Relaxed surfaces of Ru2Ge3 (Pbcn)

Miller indices refer to the conventional cell with roughly a = 11.5 Å, b = 9.3 Å, c = 5.7 Å. A slab's termination, or an adsorbate's site, needn't be the most stable one. Unless it was free, the lattice is the bulk crystal's, which may come from another functional.

A (110) slab (48 Ge and 32 Ru atoms), relaxed in r2SCAN with the first 32 atoms held:
80
Lattice="5.7266 0 0 0 14.7279 0 0 0 28.6495" pbc="T T F"
Ru 4.295 2.473 12.014
Ru 4.295 9.837 12.014
Ru 1.481 6.258 12.071
Ru 1.383 13.621 12.071
Ge 3.421 4.69 12.307
Ge 5.168 12.053 12.307
Ge 2.305 1.117 12.787
Ge 0.558 8.481 12.787
Ru 4.344 6.913 13.023
Ru 4.246 14.277 13.023
Ru 1.432 3.334 13.08
Ru 1.432 10.698 13.08
Ge 0.234 5.214 14.061
Ge 2.629 12.578 14.061
Ge 5.168 2.291 14.242
Ge 3.421 9.655 14.242
Ge 2.36 6.981 14.407
Ge 0.503 14.345 14.407
Ge 2.629 3.894 15.126
Ge 0.234 11.258 15.126
Ge 3.366 0.39 15.366
Ge 5.224 7.754 15.366
Ru 1.383 1.729 15.725
Ru 1.481 9.093 15.725
Ru 4.295 5.555 15.834
Ru 4.295 12.919 15.834
Ru 1.432 6.059 16.458
Ru 1.432 13.422 16.458
Ru 4.246 2.521 16.567
Ru 4.344 9.885 16.567
Ge 0.503 3.86 16.926
Ge 2.36 11.224 16.926
Ge 2.734 1.462 7.362
Ge 0.129 8.826 7.362
Ge 0.327 5.478 8.014
Ge 2.536 12.842 8.014
Ge 5.378 1.879 8.407
Ge 3.211 9.243 8.407
Ru 1.53 3.324 8.623
Ru 4.35 7.116 8.649
Ru 1.333 10.688 8.623
Ru 4.239 14.48 8.649
Ru 1.414 0.275 9.242
Ru 1.449 7.639 9.242
Ru 4.458 4.115 9.382
Ru 4.132 11.479 9.382
Ge 2.497 5.484 9.461
Ge 0.366 12.847 9.461
Ge 3.114 1.96 9.964
Ge 5.476 9.324 9.964
Ge 5.244 6.236 10.685
Ge 3.346 13.6 10.685
Ge 0.611 3.68 10.873
Ge 2.253 11.044 10.873
Ge 5.613 0.648 11.128
Ge 2.977 8.012 11.128
Ge 5.513 0.379 17.185
Ge 3.077 7.743 17.185
Ge 3.413 4.584 17.884
Ge 5.177 11.948 17.884
Ge 2.35 2.001 18.084
Ge 0.513 9.365 18.084
Ge 5.462 6.405 18.176
Ge 3.128 13.769 18.176
Ru 1.413 4.645 19.219
Ru 1.451 12.009 19.219
Ru 4.365 0.936 19.261
Ru 4.225 8.3 19.261
Ge 5.27 3.133 19.755
Ge 3.32 10.497 19.755
Ge 2.336 6.861 19.921
Ge 0.528 14.225 19.921
Ru 4.256 5.354 20.112
Ru 4.333 12.718 20.112
Ru 1.507 1.726 20.267
Ru 1.356 9.09 20.267
Ge 2.857 3.567 20.978
Ge 5.641 7.174 20.983
Ge 0.007 10.931 20.978
Ge 2.949 14.538 20.983

A (111) slab (72 Ge and 48 Ru atoms), relaxed in r2SCAN with the first 42 atoms held:
120
Lattice="10.8774 0 0 3.0149 12.4535 0 0 0 27.6795" pbc="T T F"
Ge 8.712 5.039 11.507
Ge 8.195 9.318 11.691
Ge 8.035 2.363 12.218
Ge 12.804 8.603 12.185
Ge 11.884 5.187 12.348
Ru 3.763 3.684 12.385
Ge 6.095 12.136 12.417
Ru 0.413 0.558 12.525
Ru 7.359 6.785 12.525
Ru 10.657 9.878 12.461
Ge 12.073 12.006 12.725
Ru 10.181 3.447 12.943
Ru 6.198 9.641 13.02
Ge 3.803 10.648 12.961
Ru 6.775 0.335 13.052
Ge 1.766 2.503 13.075
Ru 2.844 6.562 13.052
Ge 10.026 7.471 13.081
Ge 6.158 4.341 13.151
Ge 5.127 7.34 13.388
Ge 4.938 1.796 13.552
Ge 8.955 10.658 14.127
Ge 8.765 5.113 14.292
Ge 7.734 8.113 14.529
Ge 3.866 4.983 14.599
Ru 11.049 5.892 14.628
Ge 12.126 9.95 14.605
Ru 7.117 12.119 14.628
Ge 10.089 1.805 14.719
Ru 7.694 2.812 14.66
Ru 3.711 9.007 14.736
Ge 1.819 0.448 14.955
Ru 3.235 2.575 15.218
Ru 6.533 5.668 15.154
Ru 13.479 11.895 15.154
Ge 7.797 0.317 15.262
Ge 2.008 7.267 15.332
Ru 10.13 8.77 15.295
Ge 1.089 3.85 15.494
Ge 5.857 10.091 15.462
Ge 5.698 3.136 15.988
Ge 5.18 7.415 16.172
Ge 11.359 11.063 7.319
Ge 11.56 3.877 7.867
Ge 5.026 10.601 7.867
Ge 5.838 1.49 8.045
Ge 4.352 6.828 7.975
Ru 6.81 5.772 8.111
Ru 10.466 8.732 8.136
Ru 13.693 11.716 8.102
Ru 3.52 2.388 8.198
Ge 6.904 12.377 8.269
Ge 1.255 1.301 8.363
Ge 4.863 4.38 8.519
Ge 9.307 6.336 8.502
Ru 9.847 2.226 8.617
Ru 2.466 5.338 8.586
Ge 8.119 9.327 8.603
Ge 12.986 9.408 8.632
Ru 9.321 11.519 8.589
Ru 5.865 8.504 8.653
Ge 8.066 3.815 9.05
Ge 8.919 0.075 9.581
Ge 11.746 6.994 9.622
Ru 7.154 1.602 10.095
Ge 7.043 6.961 10.144
Ru 3.152 7.798 10.1
Ge 10.723 10.009 10.105
Ru 10.726 4.728 10.158
Ge 4.279 11.816 10.185
Ge 2.238 3.727 10.311
Ru 6.703 10.92 10.251
Ge 4.839 2.371 10.473
Ru 2.586 1.346 10.692
Ru 6.269 4.475 10.739
Ru 9.519 7.558 10.679
Ge 10.808 2.236 10.785
Ru 13.135 10.666 10.844
Ge 5.016 9.133 10.852
Ge 4.121 5.757 10.979
Ge 8.826 12.062 10.95
Ge 5.066 0.391 16.729
Ge 9.771 6.696 16.7
Ru 0.757 1.788 16.836
Ge 8.876 3.321 16.827
Ru 7.623 7.979 16.94
Ge 3.084 10.218 16.895
Ru 4.373 4.896 17.001
Ru 11.307 11.108 16.987
Ge 9.053 10.082 17.206
Ru 7.189 1.533 17.429
Ge 11.654 8.726 17.369
Ge 9.614 0.638 17.494
Ge 6.849 5.493 17.535
Ru 3.166 7.725 17.522
Ge 3.169 2.445 17.574
Ru 10.74 4.655 17.579
Ru 6.738 10.852 17.584
Ge 2.147 5.459 18.058
Ge 4.973 12.379 18.099
Ge 5.827 8.638 18.629
Ge 0.906 3.046 19.047
Ru 8.028 3.949 19.027
Ru 4.571 0.935 19.091
Ge 5.773 3.126 19.077
Ru 11.426 7.116 19.094
Ru 4.046 10.227 19.062
Ge 4.585 6.118 19.177
Ge 9.029 8.073 19.161
Ge 12.637 11.153 19.317
Ge 6.988 0.077 19.41
Ru 3.427 3.721 19.544
Ru 10.372 10.065 19.482
Ru 0.199 0.738 19.577
Ru 7.082 6.681 19.568
Ge 8.054 10.963 19.635
Ge 9.541 5.625 19.705
Ge 8.866 1.853 19.812
Ge 2.332 8.577 19.813
Ge 2.533 1.39 20.36

A (120) slab (72 Ge and 48 Ru atoms), relaxed in r2SCAN:
120
Lattice="5.7266 0 0 0 24.7198 0 0 0 27.6428" pbc="T T F"
Ge 3.246 10.867 7.436
Ge 5.344 23.227 7.435
Ge 0.139 1.866 7.869
Ru 1.497 9.261 7.896
Ge 2.724 14.227 7.869
Ru 1.366 21.621 7.896
Ru 1.427 12.237 8.117
Ru 1.436 24.597 8.117
Ge 0.166 5.278 8.62
Ge 5.334 7.761 8.58
Ge 2.698 17.638 8.621
Ge 3.255 20.122 8.579
Ru 4.366 3.368 8.899
Ge 5.545 10.576 8.917
Ru 4.224 15.727 8.9
Ge 3.045 22.936 8.917
Ru 4.358 0.337 9.054
Ru 4.232 12.697 9.054
Ge 2.438 1.791 9.327
Ge 0.426 14.151 9.327
Ge 2.892 8.875 9.715
Ge 5.698 21.235 9.715
Ge 3.358 5.379 9.855
Ge 5.232 17.74 9.855
Ru 1.465 3.833 10.123
Ru 1.399 16.193 10.123
Ru 1.429 6.89 10.171
Ru 1.434 19.25 10.172
Ge 2.289 12.032 10.363
Ge 0.575 24.392 10.363
Ge 5.213 2.307 10.873
Ge 3.377 14.667 10.873
Ru 4.278 10.39 11.005
Ru 4.312 22.75 11.005
Ru 4.318 7.306 11.132
Ru 4.272 19.666 11.132
Ge 0.51 8.84 11.383
Ge 2.353 21.2 11.384
Ge 3.376 0.216 11.585
Ge 5.213 12.576 11.585
Ge 0.222 5.295 11.658
Ge 2.641 17.655 11.658
Ru 1.428 1.57 12.249
Ge 2.685 3.744 12.224
Ru 1.436 13.93 12.249
Ge 0.179 16.105 12.224
Ru 1.427 10.864 12.251
Ru 1.436 23.224 12.251
Ge 2.346 6.905 12.518
Ge 0.517 19.265 12.518
Ge 3.363 9.427 13.034
Ge 5.227 21.788 13.034
Ru 4.272 2.028 13.23
Ru 4.318 14.388 13.23
Ru 4.291 5.157 13.405
Ru 4.299 17.517 13.405
Ge 2.871 12.319 13.502
Ge 5.72 24.679 13.502
Ge 5.218 7.382 13.669
Ge 3.372 19.742 13.669
Ge 0.508 3.248 13.974
Ge 2.355 15.608 13.974
Ge 0.007 10.671 14.141
Ge 2.856 23.031 14.141
Ru 1.436 5.473 14.238
Ru 1.427 17.833 14.238
Ru 1.454 8.602 14.413
Ru 1.409 20.962 14.413
Ge 2.363 1.203 14.609
Ge 0.5 13.562 14.609
Ge 3.38 3.725 15.125
Ge 5.21 16.084 15.125
Ge 3.042 6.886 15.419
Ru 4.299 9.06 15.393
Ru 4.291 12.126 15.391
Ge 5.548 19.245 15.419
Ru 4.291 21.42 15.393
Ru 4.299 24.486 15.391
Ge 5.504 5.335 15.985
Ge 3.086 17.695 15.984
Ge 2.35 10.414 16.058
Ge 0.513 22.774 16.058
Ge 5.216 1.79 16.259
Ge 3.374 14.15 16.259
Ru 1.409 3.324 16.511
Ru 1.454 15.684 16.51
Ru 1.449 0.24 16.638
Ru 1.415 12.6 16.638
Ge 0.514 8.323 16.77
Ge 2.349 20.683 16.77
Ge 5.152 10.958 17.28
Ge 3.438 23.318 17.28
Ru 4.297 3.74 17.471
Ru 4.262 6.797 17.519
Ru 4.293 16.1 17.471
Ru 4.328 19.157 17.519
Ge 2.368 5.251 17.787
Ge 0.495 17.61 17.788
Ge 2.834 1.755 17.928
Ge 0.029 14.115 17.928
Ge 3.289 8.839 18.316
Ge 5.301 21.199 18.316
Ru 1.369 10.293 18.588
Ru 1.494 22.653 18.588
Ge 0.181 0.054 18.726
Ru 1.361 7.262 18.743
Ge 2.682 12.414 18.726
Ru 1.502 19.622 18.743
Ge 5.56 5.352 19.022
Ge 3.029 17.711 19.022
Ge 0.392 2.869 19.063
Ge 2.471 15.228 19.064
Ru 4.29 10.753 19.526
Ru 4.3 23.113 19.526
Ru 4.229 1.369 19.746
Ru 4.361 13.729 19.747
Ge 5.587 8.764 19.774
Ge 3.002 21.123 19.774
Ge 0.383 12.123 20.207
Ge 2.481 24.483 20.207
